Relaxed structures from a DFT study of these cases:
- a C dangling bond (backed by three Si, a C adatom over a second-layer C) with added F near the interface of SiO2 on the polar faces of 4H-SiC
- a C dangling bond (backed by three Si, a C adatom over a second-layer C) near the interface of SiO2 on the polar faces of 4H-SiC

They can include metastable forms and reference structures, such as a clean host or a free molecule. Learned potentials proposed many of the starting structures, and made any amorphous part.

A periodic cell (C91FH8O63Si120, charge +1), relaxed in HSE06:
283
Lattice="11.0972 0 0 -0.4268 11.089 0 -0.8096 0.6209 25.9901" pbc="T T T"
C 4.062 4.641 0.482
C 4.928 1.636 0.631
C 3.169 7.621 0.607
C 10.839 0.106 0.744
C 7.965 1.044 0.697
C 1.881 2.383 0.737
C 7.04 3.903 0.742
C 0.97 5.299 0.716
C 6.164 6.86 0.672
C 8.281 9.015 0.669
C 2.315 10.559 0.744
C 10.014 3.049 0.784
C 9.188 6.063 0.797
C 0.176 8.282 0.78
C 5.302 9.817 0.765
Si 3.623 2.911 1.193
Si 2.752 5.851 1.154
Si 7.048 10.316 1.213
Si 1.442 0.66 1.339
Si 6.603 2.19 1.294
Si 5.739 5.132 1.268
Si 7.858 7.316 1.329
Si 4.883 8.075 1.29
Si 1.885 8.81 1.303
Si 4.029 11.044 1.336
Si 0.605 3.578 1.377
Si 8.74 4.319 1.379
Si -0.225 6.581 1.427
Si 9.979 9.492 1.354
Si 9.629 1.362 1.481
C 3.618 2.921 3.115
C 2.75 5.845 3.116
C 7.06 10.296 3.123
C 1.442 0.666 3.213
C 6.606 2.179 3.172
C 5.73 5.111 3.177
C 7.876 7.317 3.218
C 4.89 8.053 3.172
C 1.886 8.794 3.189
C 10 9.516 3.242
C 9.596 1.387 3.32
C 0.619 3.608 3.259
C 8.737 4.359 3.254
C -0.223 6.569 3.283
C 4.035 11.036 3.251
Si 6.251 0.451 3.729
Si 3.13 1.23 3.753
Si 5.311 3.388 3.81
Si 2.339 4.132 3.811
Si 7.438 5.594 3.842
Si 4.451 6.334 3.808
Si 1.492 7.066 3.838
Si 6.595 8.57 3.803
Si 3.59 9.239 3.769
Si 0.2 1.896 3.907
Si 8.3 2.639 3.873
Si 10.444 4.843 3.886
Si 9.58 7.801 3.876
Si 0.614 10.023 3.851
Si 8.731 10.746 3.878
C 6.243 0.437 5.577
C 3.143 1.206 5.637
C 5.312 3.378 5.722
C 2.35 4.123 5.733
C 7.44 5.596 5.737
C 4.456 6.35 5.723
C 1.495 7.077 5.741
C 6.588 8.568 5.713
C 3.595 9.265 5.658
Si 4.043 11.034 5.709
C 0.199 1.891 5.788
C 8.291 2.632 5.763
C 10.445 4.846 5.766
C 9.582 7.806 5.762
C 0.619 10.028 5.753
C 8.719 10.75 5.768
Si 1.481 0.66 6.381
Si 9.572 1.393 6.38
Si 6.577 2.133 6.353
Si 3.623 2.885 6.374
Si 0.642 3.625 6.379
Si 8.727 4.361 6.368
Si 5.729 5.111 6.354
Si 2.764 5.846 6.381
Si -0.218 6.577 6.366
Si 7.862 7.327 6.354
Si 4.891 8.077 6.357
Si 1.903 8.806 6.371
Si 10.006 9.529 6.39
Si 7.004 10.277 6.366
F 4.309 11.211 7.364
C 8.727 4.354 8.247
C 5.721 5.108 8.242
C -0.214 6.581 8.243
C 7.855 7.336 8.234
C 1.49 0.669 8.286
C 9.567 1.39 8.256
C 6.554 2.106 8.267
C 3.621 2.861 8.297
C 0.647 3.624 8.26
C 2.758 5.844 8.281
C 4.878 8.084 8.272
C 1.912 8.805 8.275
C 10.007 9.539 8.277
C 6.981 10.288 8.286
Si 6.99 3.853 8.84
Si 9.158 6.115 8.827
C 4.027 11.019 8.795
Si 7.865 0.919 8.935
Si 1.91 2.401 8.943
Si 10.038 3.105 8.854
Si 4.028 4.609 8.926
Si 1.05 5.345 8.916
Si 6.16 6.828 8.894
Si 3.187 7.567 8.934
Si 0.191 8.297 8.902
Si 8.291 9.051 8.903
Si -0.671 11.271 8.91
Si 2.25 10.5 9.018
Si 4.897 1.738 9.13
Si 5.359 9.722 9.081
C 10.052 3.094 10.714
C 6.983 3.845 10.694
C 9.16 6.123 10.674
C 7.872 0.923 10.85
C 4.034 4.611 10.836
C 1.051 5.344 10.824
C 6.162 6.829 10.794
C 3.194 7.574 10.841
C 0.197 8.298 10.793
C 8.296 9.051 10.801
C -0.665 11.28 10.803
C 1.913 2.411 10.851
C 5.331 9.762 10.94
C 2.314 10.522 10.881
C 4.888 1.689 11
Si 8.733 4.357 11.103
Si 5.771 5.091 11.405
Si -0.259 6.562 11.404
Si 7.882 7.301 11.398
Si 10.017 9.546 11.405
Si 1.462 0.686 11.452
Si 9.588 1.43 11.473
Si 6.627 2.18 11.519
Si 0.601 3.625 11.472
Si 2.76 5.846 11.472
Si 4.902 8.039 11.525
Si 1.891 8.788 11.463
Si 7.041 10.281 11.497
Si 3.589 2.925 11.569
Si 4.025 11.001 11.563
C 8.738 4.336 12.826
C 1.474 0.685 13.298
C 5.817 5.08 13.285
C -0.286 6.535 13.3
C 7.901 7.271 13.29
C 1.875 8.79 13.328
C 10.019 9.561 13.273
C 9.587 1.455 13.447
C 6.635 2.182 13.435
C 0.561 3.63 13.421
C 2.781 5.859 13.373
C 4.918 8.045 13.449
C 7.031 10.283 13.371
C 3.575 2.933 13.511
C 4.018 10.979 13.46
Si 7.641 5.438 13.805
Si 8.366 2.888 13.907
Si 10.194 4.799 13.854
Si 1.416 7.066 13.92
Si 9.597 7.816 13.856
Si 0.616 10.048 13.911
Si 6.178 0.429 14.013
Si 3.157 1.154 14.007
Si 0.223 1.881 14.02
Si 5.353 3.419 14
Si 4.552 6.29 13.954
Si 6.669 8.523 13.991
Si 8.739 10.777 13.96
Si 2.237 4.204 14.072
Si 3.552 9.207 14.078
C 8.731 4.42 15.146
H 1.248 7.121 15.367
O 9.548 7.942 15.484
O 6.059 0.429 15.621
O 2.942 1.034 15.629
O 5.521 3.634 15.623
O 4.783 6.15 15.576
O 7.005 8.554 15.614
O 0.661 10.22 15.55
O 8.754 10.508 15.585
O 0.421 1.667 15.676
O 1.966 4.498 15.677
O 3.311 8.931 15.684
Si 8.501 8.997 16.149
Si 1.515 0.548 16.25
H 8.717 4.469 16.23
Si 5.172 4.91 16.556
H 10.404 1.792 17.117
Si 2.38 5.134 17.119
O 2.429 6.747 17.116
Si 3.065 8.241 17.148
Si 6.219 0.748 17.183
O 7.453 1.773 17.332
O 3.857 4.559 17.42
O 6.248 5.28 17.691
O 8.755 8.938 17.714
O 4.889 1.468 17.771
O 4.526 8.185 17.817
O 1.21 11.494 17.845
O 6.062 10.406 17.899
O 10.017 1.558 17.969
O 2.069 9.098 18.088
O 1.483 4.577 18.34
Si 8.602 2.164 18.397
O 8.699 3.785 18.517
O 8.934 6.479 18.724
Si 5.565 9.067 18.667
Si 8.379 7.984 18.957
Si 1.463 10.319 18.96
O 6.769 8.071 19.064
Si 4.54 2.217 19.168
O 2.977 2.596 19.285
Si 5.863 5.039 19.288
O 5.46 3.488 19.45
Si 8.683 5.073 19.499
Si 1.871 3.699 19.659
O 0.049 10.018 19.661
O 8.16 1.465 19.787
H 4.818 5.94 19.763
O 4.84 9.549 20.011
O 0.521 2.995 20.205
O 7.214 5.225 20.159
O 2.49 10.657 20.185
O 4.942 1.159 20.309
O 9.034 8.591 20.287
O 9.784 4.852 20.651
Si 4.04 10.761 20.688
Si 10.077 9.693 20.824
O 2.428 4.653 20.874
Si 8.665 1.168 21.283
Si -0.522 3.597 21.299
O 9.239 10.983 21.318
O 9.527 2.465 21.743
O 1.047 6.701 21.746
O -0.241 9.025 22.078
O 7.344 0.932 22.21
Si 1.645 5.25 22.163
O 4.507 10.674 22.238
O 0.408 4.224 22.493
Si 0.193 7.638 22.747
Si 5.621 11.525 23.063
O 9.971 6.797 23.21
O 2.529 5.512 23.495
O 5.23 1.571 23.842
O 1.145 7.915 24.034
O 8.837 4.465 24.109
O 4.103 3.701 24.219
O 9.781 2.039 24.321
O 5.081 5.988 24.29
O 3.938 8.18 24.259
O 6.682 8.241 24.253
O 2.387 10.113 24.329
O 8.709 10.379 24.316
O 6.162 10.65 24.301
O -0.002 11.235 24.332
O 2.62 1.58 24.353
Si 9.594 5.88 24.472
Si 3.679 5.181 24.582
Si 4.07 2.204 24.732
Si 2.442 8.556 24.745
Si 5.326 7.51 24.792
Si 7.321 9.663 24.806
Si 1.499 11.317 24.885
Si 9.629 11.626 24.87
Si 8.811 3.124 25.042
O 7.465 2.141 25.32
O -0.1 5.667 25.299
O 8.553 6.762 25.358
H 0.979 3.024 25.634
H 6.274 4.542 25.639
H -0.669 8.847 25.677
H 4.442 10.458 25.662

A periodic cell (C91FH8O63Si120, net moment 1 μB), relaxed in HSE06:
283
Lattice="11.0972 0 0 -0.4268 11.089 0 -0.8096 0.6209 25.9901" pbc="T T T"
C 4.061 4.649 0.476
C 4.929 1.642 0.616
C 3.169 7.628 0.611
C 10.833 0.108 0.731
C 7.962 1.048 0.694
C 1.879 2.388 0.725
C 7.039 3.908 0.744
C 0.97 5.303 0.717
C 6.162 6.865 0.679
C 8.283 9.017 0.666
C 2.312 10.563 0.73
C 10.013 3.053 0.781
C 9.188 6.068 0.799
C 0.181 8.287 0.787
C 5.304 9.818 0.751
Si 3.623 2.917 1.185
Si 2.752 5.858 1.159
Si 7.046 10.318 1.214
Si 1.436 0.662 1.325
Si 6.601 2.193 1.296
Si 5.737 5.136 1.275
Si 7.857 7.32 1.335
Si 4.88 8.085 1.303
Si 1.89 8.82 1.316
Si 4.031 11.047 1.321
Si 0.606 3.581 1.377
Si 8.739 4.322 1.382
Si -0.224 6.586 1.433
Si 9.979 9.496 1.356
Si 9.626 1.364 1.48
C 3.617 2.931 3.096
C 2.751 5.853 3.116
C 7.06 10.297 3.117
C 1.431 0.666 3.188
C 6.604 2.18 3.171
C 5.728 5.116 3.18
C 7.877 7.319 3.219
C 4.885 8.068 3.186
C 1.897 8.806 3.202
C 10 9.519 3.24
C 4.035 11.048 3.212
C 9.594 1.389 3.316
C 0.619 3.612 3.255
C 8.738 4.362 3.255
C -0.22 6.574 3.286
Si 6.24 0.447 3.73
Si 3.126 1.23 3.72
Si 5.306 3.387 3.812
Si 2.34 4.137 3.81
Si 7.437 5.596 3.847
Si 4.45 6.343 3.816
Si 1.497 7.077 3.847
Si 6.596 8.574 3.809
Si 3.6 9.281 3.798
Si 0.201 1.897 3.904
Si 8.297 2.64 3.876
Si 10.446 4.847 3.889
Si 9.581 7.805 3.881
Si 0.615 10.031 3.852
Si 8.729 10.749 3.879
C 6.261 0.427 5.568
C 3.1 1.233 5.56
C 5.308 3.371 5.722
C 2.346 4.136 5.728
C 7.439 5.594 5.739
C 4.456 6.357 5.725
C 1.501 7.091 5.746
C 6.593 8.566 5.715
C 3.611 9.316 5.709
C 0.194 1.896 5.784
C 8.293 2.635 5.761
C 10.446 4.851 5.767
C 9.584 7.807 5.763
C 0.62 10.033 5.752
C 8.724 10.75 5.766
Si 4.048 11.101 5.815
Si 1.486 0.668 6.371
Si 9.573 1.394 6.381
Si 6.582 2.125 6.361
Si 3.606 2.883 6.367
Si 0.643 3.627 6.38
Si 8.728 4.361 6.372
Si 5.726 5.106 6.358
Si 2.765 5.853 6.386
Si -0.212 6.582 6.37
Si 7.863 7.326 6.359
Si 4.894 8.086 6.372
Si 1.91 8.822 6.39
Si 10.011 9.531 6.393
Si 7.007 10.277 6.367
F 4.606 0.628 7.277
C 8.729 4.351 8.249
C 5.723 5.097 8.244
C -0.213 6.576 8.246
C 7.858 7.33 8.236
C 1.504 0.662 8.283
C 9.574 1.384 8.256
C 6.568 2.104 8.273
C 3.618 2.861 8.301
C 0.648 3.619 8.26
C 2.761 5.841 8.285
C 4.887 8.064 8.275
C 1.91 8.8 8.288
C 10.013 9.534 8.279
C 6.994 10.281 8.279
Si 6.99 3.839 8.843
Si 9.16 6.109 8.828
Si 7.867 0.912 8.933
Si 1.917 2.393 8.942
Si 10.04 3.1 8.853
Si 4.027 4.594 8.928
Si 1.054 5.34 8.916
Si 6.161 6.816 8.895
Si 3.19 7.566 8.937
Si 0.197 8.293 8.908
Si 8.294 9.048 8.902
Si -0.658 11.267 8.907
Si 2.274 10.493 9.045
Si 4.888 1.664 9.108
Si 5.353 9.724 9.054
C 4.024 10.946 9.086
C 10.052 3.088 10.715
C 6.986 3.839 10.698
C 9.16 6.113 10.676
C 4.032 4.61 10.839
C 1.051 5.336 10.826
C 6.166 6.813 10.796
C 3.194 7.571 10.848
C 0.191 8.282 10.799
C 8.303 9.041 10.801
C -0.675 11.275 10.804
C 7.869 0.914 10.851
C 1.911 2.4 10.856
C 5.363 9.726 10.947
C 2.253 10.5 10.924
C 4.892 1.707 11.008
Si 8.732 4.348 11.103
Si 5.771 5.08 11.404
Si -0.261 6.552 11.404
Si 7.882 7.293 11.395
Si 10.018 9.539 11.404
Si 1.446 0.678 11.466
Si 9.582 1.422 11.469
Si 6.619 2.173 11.516
Si 0.603 3.615 11.471
Si 2.762 5.842 11.471
Si 4.91 8.029 11.524
Si 1.878 8.777 11.478
Si 7.046 10.267 11.497
Si 4.02 10.988 11.489
Si 3.594 2.918 11.566
C 8.738 4.329 12.828
C 1.465 0.682 13.313
C 5.816 5.071 13.289
C -0.287 6.525 13.303
C 7.901 7.264 13.291
C 1.87 8.774 13.345
C 10.018 9.555 13.275
C 6.637 2.174 13.437
C 0.561 3.624 13.426
C 2.78 5.85 13.377
C 7.035 10.276 13.375
C 4.017 10.969 13.436
C 9.586 1.45 13.451
C 3.573 2.926 13.514
C 4.918 8.034 13.454
Si 7.64 5.43 13.803
Si 8.364 2.88 13.905
Si 10.193 4.791 13.854
Si 1.413 7.053 13.928
Si 9.597 7.809 13.853
Si 0.615 10.04 13.915
Si 6.168 0.418 13.998
Si 3.161 1.139 13.995
Si 0.221 1.877 14.027
Si 5.351 3.407 13.996
Si 4.55 6.282 13.952
Si 6.668 8.517 13.988
Si 8.738 10.773 13.96
Si 2.239 4.193 14.07
Si 3.554 9.207 14.067
C 8.73 4.414 15.146
H 1.239 7.093 15.375
O 9.55 7.935 15.484
O 6.053 0.42 15.614
O 2.947 1.021 15.625
O 5.519 3.622 15.625
O 4.779 6.14 15.58
O 7.007 8.547 15.616
O 0.656 10.213 15.559
O 8.757 10.504 15.588
O 0.42 1.665 15.689
O 1.974 4.488 15.682
O 3.318 8.931 15.684
Si 8.503 8.992 16.143
Si 1.52 0.543 16.244
H 8.717 4.462 16.231
Si 5.174 4.9 16.551
H 10.405 1.769 17.106
Si 2.388 5.129 17.116
O 2.437 6.743 17.123
Si 3.071 8.238 17.139
Si 6.217 0.744 17.169
O 7.45 1.769 17.327
O 3.863 4.554 17.429
O 6.252 5.271 17.688
O 8.759 8.935 17.711
O 4.89 1.466 17.768
O 4.529 8.18 17.818
O 1.218 11.491 17.843
O 6.062 10.407 17.899
O 10.017 1.556 17.964
O 2.077 9.09 18.09
O 1.488 4.577 18.34
Si 8.602 2.158 18.388
O 8.699 3.78 18.517
O 8.935 6.475 18.721
Si 5.568 9.065 18.662
Si 8.382 7.982 18.952
Si 1.469 10.315 18.953
O 6.773 8.071 19.064
Si 4.544 2.213 19.164
O 2.981 2.595 19.291
Si 5.865 5.034 19.282
O 5.465 3.483 19.454
Si 8.683 5.069 19.495
Si 1.876 3.699 19.658
O 0.056 10.013 19.66
O 8.161 1.461 19.78
H 4.821 5.934 19.76
O 4.845 9.545 20.01
O 0.525 2.994 20.204
O 7.214 5.222 20.156
O 2.495 10.652 20.183
O 4.946 1.154 20.306
O 9.04 8.585 20.282
O 9.784 4.85 20.648
Si 4.044 10.757 20.685
Si 10.082 9.689 20.819
O 2.429 4.654 20.874
Si 8.667 1.165 21.275
Si -0.519 3.596 21.296
O 9.241 10.98 21.309
O 9.53 2.462 21.734
O 1.043 6.7 21.745
O -0.24 9.024 22.076
O 7.346 0.932 22.201
Si 1.646 5.252 22.163
O 4.512 10.671 22.235
O 0.409 4.223 22.489
Si 0.192 7.637 22.751
Si 5.623 11.528 23.059
O 9.969 6.798 23.209
O 2.53 5.519 23.492
O 5.23 1.581 23.824
O 1.145 7.913 24.035
O 8.837 4.468 24.105
O 4.097 3.707 24.204
O 2.625 1.578 24.339
O 9.771 2.042 24.311
O 5.081 5.995 24.288
O 3.934 8.182 24.262
O 6.675 8.247 24.253
O 2.377 10.111 24.315
O 8.708 10.378 24.306
O 6.165 10.657 24.296
O -0.006 11.247 24.317
Si 9.591 5.883 24.475
Si 3.679 5.187 24.583
Si 4.071 2.21 24.723
Si 5.322 7.515 24.8
Si 2.439 8.56 24.751
Si 7.321 9.666 24.807
Si 1.496 11.32 24.877
Si 9.624 11.628 24.863
Si 8.807 3.127 25.042
O 7.459 2.148 25.315
O -0.1 5.676 25.297
O 8.55 6.765 25.358
H 0.974 3.035 25.622
H 6.273 4.548 25.641
H 4.452 10.442 25.649
H -0.656 8.853 25.684

A periodic cell (C91FH8O63Si120, charge -1), relaxed in HSE06:
283
Lattice="11.0972 0 0 -0.4268 11.089 0 -0.8096 0.6209 25.9901" pbc="T T T"
C 4.06 4.634 0.504
C 4.934 1.634 0.648
C 3.166 7.625 0.629
C 7.963 1.048 0.731
C 0.968 5.3 0.723
C 6.154 6.863 0.703
C 8.272 9.03 0.702
C 10.848 0.113 0.769
C 1.886 2.383 0.76
C 10.013 3.053 0.793
C 7.032 3.891 0.777
C 9.182 6.067 0.804
C 0.181 8.29 0.804
C 5.303 9.817 0.78
C 2.316 10.562 0.761
Si 3.626 2.898 1.238
Si 2.75 5.851 1.174
Si 5.737 5.129 1.298
Si 4.874 8.087 1.337
Si 1.892 8.819 1.349
Si 7.033 10.328 1.273
Si 1.457 0.664 1.384
Si 6.597 2.177 1.355
Si 0.606 3.58 1.392
Si 8.736 4.32 1.397
Si -0.228 6.584 1.438
Si 7.853 7.321 1.352
Si 9.979 9.499 1.381
Si 4.033 11.043 1.366
Si 9.631 1.366 1.504
C 2.749 5.841 3.114
C 6.594 2.153 3.233
C 3.62 2.9 3.156
C 5.728 5.11 3.19
C 7.876 7.318 3.228
C 4.877 8.072 3.212
C 1.903 8.806 3.228
C 7.035 10.314 3.182
C 4.034 11.038 3.237
C 1.465 0.671 3.253
C 9.601 1.389 3.332
C 0.618 3.609 3.262
C 8.734 4.357 3.263
C -0.225 6.571 3.285
C 9.996 9.521 3.254
Si 5.308 3.386 3.844
Si 2.34 4.126 3.823
Si 4.445 6.337 3.818
Si 1.496 7.069 3.846
Si 6.594 8.574 3.83
Si 6.173 0.43 3.857
Si 3.18 1.182 3.853
Si 0.209 1.896 3.924
Si 8.297 2.634 3.893
Si 10.444 4.844 3.894
Si 7.436 5.595 3.856
Si 9.582 7.805 3.889
Si 3.605 9.308 3.869
Si 0.614 10.03 3.876
Si 8.724 10.751 3.9
C 6.176 0.419 5.736
C 3.176 1.181 5.741
C 5.311 3.377 5.738
C 2.341 4.127 5.726
C 7.441 5.596 5.743
C 4.451 6.333 5.707
C 1.491 7.066 5.728
C 6.599 8.568 5.715
C 0.198 1.899 5.791
C 8.296 2.634 5.767
C 10.441 4.849 5.767
C 9.587 7.808 5.766
C 3.607 9.304 5.753
C 0.613 10.037 5.756
C 8.722 10.757 5.773
Si 1.48 0.669 6.406
Si 9.578 1.395 6.388
Si 6.586 2.135 6.377
Si 3.608 2.894 6.386
Si 0.64 3.629 6.382
Si 8.727 4.362 6.374
Si 5.726 5.109 6.359
Si 2.762 5.846 6.384
Si -0.213 6.577 6.37
Si 7.866 7.331 6.361
Si 4.897 8.055 6.35
Si 1.89 8.795 6.371
Si 10.009 9.536 6.399
Si 7.012 10.278 6.398
Si 4.038 11.043 6.373
C 8.732 4.358 8.248
C 5.73 5.097 8.239
C -0.217 6.571 8.243
C 7.878 7.331 8.233
C 4.945 8.008 8.197
C 1.829 8.778 8.215
C 4.05 11.101 8.223
C 1.475 0.675 8.288
C 9.575 1.394 8.256
C 6.592 2.132 8.256
C 3.607 2.901 8.282
C 0.643 3.631 8.257
C 2.758 5.845 8.274
C 9.996 9.542 8.28
C 7.012 10.282 8.281
Si 10.041 3.106 8.846
Si 6.995 3.854 8.832
Si 9.167 6.113 8.821
Si 7.872 0.911 8.914
Si 4.884 1.671 8.919
Si 1.907 2.398 8.923
Si 4.026 4.619 8.914
Si 1.061 5.349 8.909
Si 6.178 6.818 8.867
Si 3.195 7.594 8.916
Si 0.179 8.299 8.882
Si 8.287 9.055 8.901
Si 5.281 9.778 8.921
Si 2.346 10.509 8.916
Si -0.661 11.271 8.907
F 3.617 9.284 9.564
C 10.05 3.097 10.708
C 6.983 3.848 10.683
C 9.163 6.121 10.669
C 7.883 0.931 10.829
C 1.899 2.421 10.834
C 4.037 4.599 10.826
C 1.046 5.338 10.823
C 6.171 6.826 10.775
C 0.19 8.296 10.783
C 8.306 9.048 10.8
C 2.273 10.575 10.848
C -0.68 11.283 10.803
C 4.879 1.654 10.86
C 3.175 7.497 10.87
C 5.38 9.806 10.874
Si 8.73 4.357 11.087
Si 1.447 0.7 11.434
Si 6.601 2.164 11.442
Si 5.769 5.094 11.38
Si -0.257 6.565 11.388
Si 7.882 7.302 11.379
Si 1.892 8.798 11.426
Si 10.019 9.545 11.391
Si 9.582 1.433 11.451
Si 3.6 2.896 11.493
Si 0.598 3.627 11.456
Si 2.757 5.813 11.481
Si 4.906 8.057 11.469
Si 7.051 10.29 11.466
Si 4.022 11.003 11.485
C 8.737 4.34 12.811
C 1.461 0.692 13.292
C 5.815 5.081 13.267
C -0.286 6.533 13.293
C 7.901 7.271 13.281
C 1.873 8.794 13.307
C 10.018 9.561 13.267
C 9.58 1.458 13.438
C 6.618 2.179 13.38
C 0.559 3.629 13.418
C 2.78 5.843 13.386
C 4.924 8.052 13.42
C 7.037 10.287 13.355
C 4.019 10.984 13.416
C 3.579 2.919 13.464
Si 10.189 4.796 13.84
Si 7.635 5.439 13.784
Si 9.598 7.815 13.838
Si 8.351 2.885 13.869
Si 4.553 6.296 13.924
Si 1.418 7.067 13.899
Si 0.617 10.049 13.89
Si 8.738 10.78 13.941
Si 6.172 0.431 13.966
Si 3.157 1.149 13.968
Si 0.215 1.882 14.009
Si 5.345 3.414 13.954
Si 6.669 8.529 13.964
Si 3.556 9.215 14.032
Si 2.243 4.188 14.053
C 8.713 4.412 15.127
H 1.247 7.129 15.347
O 9.547 7.939 15.473
O 0.667 10.216 15.539
O 6.066 0.45 15.587
O 2.946 1.038 15.603
O 5.507 3.623 15.59
O 4.796 6.158 15.557
O 7.004 8.561 15.599
O 8.757 10.513 15.575
O 0.414 1.663 15.676
O 1.991 4.461 15.678
O 3.326 8.941 15.657
Si 8.501 9 16.122
Si 1.523 0.548 16.22
H 8.697 4.454 16.212
Si 5.186 4.908 16.515
Si 6.215 0.753 17.145
H 10.395 1.748 17.084
Si 2.403 5.131 17.096
O 2.444 6.746 17.094
Si 3.073 8.243 17.107
O 7.442 1.781 17.335
O 3.884 4.572 17.414
O 4.881 1.463 17.749
O 6.272 5.266 17.653
O 8.761 8.94 17.693
O 4.527 8.188 17.801
O 1.222 11.491 17.824
O 10.013 1.549 17.95
O 6.06 10.412 17.87
O 2.077 9.09 18.067
O 1.511 4.597 18.337
Si 8.605 2.157 18.386
O 8.714 3.778 18.519
Si 5.572 9.072 18.637
O 8.943 6.478 18.716
Si 8.387 7.987 18.932
Si 1.476 10.316 18.933
O 6.777 8.075 19.041
Si 4.547 2.217 19.143
Si 5.871 5.034 19.243
O 2.987 2.607 19.283
O 5.477 3.482 19.423
Si 8.687 5.072 19.489
Si 1.885 3.715 19.654
H 4.824 5.934 19.716
O 0.069 10.015 19.658
O 8.174 1.46 19.782
O 4.863 9.556 19.992
O 7.211 5.227 20.133
O 0.528 3.013 20.19
O 2.509 10.654 20.158
O 4.953 1.163 20.288
O 9.044 8.593 20.263
O 9.777 4.852 20.654
Si 4.056 10.763 20.669
Si 10.09 9.686 20.814
O 2.438 4.655 20.882
Si 8.675 1.162 21.28
Si -0.515 3.6 21.293
O 9.248 10.975 21.309
O 9.544 2.458 21.734
O 1.054 6.694 21.762
O -0.24 9.009 22.069
O 7.35 0.937 22.203
Si 1.656 5.245 22.179
O 4.519 10.681 22.22
O 0.414 4.217 22.488
Si 0.196 7.631 22.764
Si 5.624 11.531 23.064
O 9.972 6.788 23.216
O 2.534 5.498 23.512
O 5.223 1.574 23.833
O 1.148 7.918 24.044
O 8.835 4.458 24.115
O 4.116 3.701 24.23
O 9.757 2.033 24.331
O 5.073 5.998 24.314
O 3.932 8.187 24.277
O 6.67 8.253 24.29
O 2.374 10.116 24.339
O 8.709 10.381 24.346
O 6.167 10.656 24.293
O -0.002 11.254 24.342
O 2.629 1.581 24.371
Si 9.589 5.875 24.486
Si 3.681 5.175 24.616
Si 4.08 2.206 24.758
Si 5.314 7.518 24.831
Si 2.438 8.565 24.776
Si 7.313 9.677 24.844
Si 1.497 11.324 24.914
Si 9.631 11.63 24.902
Si 8.797 3.122 25.064
O 7.446 2.147 25.345
O -0.1 5.671 25.3
O 8.546 6.757 25.36
H 0.994 3.016 25.656
H 6.256 4.5 25.674
H -0.649 8.867 25.7
H 4.462 10.448 25.678
